Relaxed structures: R-3c GaF3(11-20) on P212121 BaGeO3(001)

2 cells of GaF3(11-20) on 3 of BaGeO3(001), with [2-201] along [110]; the film is strained by +4.5% and +2.2% in the plane and −1.9% along its normal. The learned potential PET-MAD placed the film on the substrate, for up to three pairs of terminations. DFT then relaxed up to 6 Å on each side of the interface, with the rest of the substrate held and the rest of the film rigid, and the same atoms of each slab alone.

The strained slab of R-3c GaF3(11-20) alone (96 F and 32 Ga atoms), relaxed in r2SCAN+rVV10:
128
Lattice="4.5937 5.7 0 -9.1875 5.7 0 0 0 33.6" pbc="T T F"
F -2.568 2.147 7.131
F -7.156 5 7.129
F -4.278 5.984 7.145
F 0.33 3.116 7.154
F 1.156 5.496 8.093
F -3.433 8.351 8.094
Ga 0.016 4.03 8.579
Ga -4.578 6.889 8.578
Ga 2.308 6.955 8.574
Ga -2.278 9.808 8.572
F -1.141 2.648 9.312
F -1.224 5.244 9.283
F -5.729 5.502 9.309
F 3.551 5.743 9.276
F -5.816 8.105 9.282
F -1.036 8.594 9.274
F 1.199 3.84 10.014
F -3.389 6.691 10.009
F 1.124 7.158 10.008
F -3.464 10.01 10.005
F -3.431 4.072 10.337
F -8.023 6.924 10.337
Ga -2.267 5.47 10.877
Ga -6.86 8.322 10.877
Ga 0 8.373 10.876
Ga -4.593 11.223 10.874
F -1.133 6.919 11.393
F -5.722 9.767 11.396
F -1.17 1.019 11.742
F -5.763 3.871 11.741
F -1.1 4.266 11.741
F -5.694 7.118 11.742
F -3.453 2.445 12.392
F 1.188 2.85 12.392
F -8.049 5.295 12.393
F -3.406 5.699 12.392
F 1.164 5.495 12.694
F -3.433 8.348 12.696
Ga 0.015 4.071 13.257
Ga -4.579 6.921 13.257
Ga 2.315 6.923 13.261
Ga -2.279 9.773 13.261
F -1.124 2.638 13.847
F -5.718 5.488 13.847
F -1.15 5.319 14.12
F 3.465 5.673 14.122
F -5.744 8.169 14.12
F -1.129 8.524 14.122
F 1.148 3.897 14.775
F -3.445 6.747 14.775
F 1.178 7.099 14.766
F -3.416 9.95 14.766
F -3.42 4.071 15.033
F -8.013 6.921 15.033
Ga -2.279 5.498 15.631
Ga -6.872 8.348 15.631
Ga 0.015 8.346 15.626
Ga -4.579 11.196 15.626
F -1.124 6.913 16.216
F -5.718 9.763 16.216
F -1.15 1.044 16.49
F -5.744 3.894 16.49
F -1.129 4.248 16.492
F -5.723 7.098 16.492
F -3.445 2.471 17.145
F 1.178 2.825 17.136
F -8.039 5.321 17.145
F -3.416 5.675 17.136
F 1.174 5.496 17.403
F -3.42 8.346 17.403
Ga 0.015 4.071 17.996
Ga -4.579 6.921 17.996
Ga 2.315 6.923 18.001
Ga -2.279 9.773 18.001
F -1.124 2.638 18.586
F -5.718 5.488 18.586
F -1.15 5.319 18.859
F 3.465 5.673 18.862
F -5.744 8.169 18.859
F -1.129 8.524 18.862
F 1.148 3.897 19.515
F -3.445 6.747 19.515
F 1.178 7.099 19.505
F -3.416 9.95 19.505
F -3.42 4.071 19.773
F -8.013 6.921 19.773
Ga -2.279 5.498 20.37
Ga -6.872 8.348 20.37
Ga 0.015 8.346 20.366
Ga -4.579 11.196 20.366
F -1.129 6.92 20.94
F -5.723 9.77 20.94
F -1.152 1.021 21.245
F -5.746 3.871 21.245
F -1.113 4.271 21.248
F -5.706 7.121 21.248
F -3.466 2.458 21.889
F 1.204 2.842 21.891
F -8.059 5.308 21.889
F -3.389 5.692 21.891
F 1.165 5.5 22.233
F -3.429 8.35 22.233
Ga 0.039 4.045 22.755
Ga -4.555 6.896 22.755
Ga 2.292 6.955 22.755
Ga -2.302 9.805 22.755
F -1.129 2.647 23.308
F -5.723 5.497 23.308
F -1.071 5.27 23.629
F 3.402 5.73 23.631
F -5.665 8.12 23.629
F -1.192 8.58 23.631
F 1.091 3.824 24.349
F -3.427 4.078 24.321
F -3.503 6.674 24.349
F -8.02 6.928 24.321
F 1.234 7.174 24.344
F -3.359 10.024 24.344
Ga -2.27 5.46 25.059
Ga -6.864 8.31 25.059
Ga 0.01 8.398 25.056
Ga -4.583 11.248 25.056
F -1.129 6.929 25.566
F -5.723 9.779 25.566
F -0.304 0.771 26.486
F -4.898 3.621 26.486
F -1.949 4.532 26.481
F -6.543 7.382 26.481
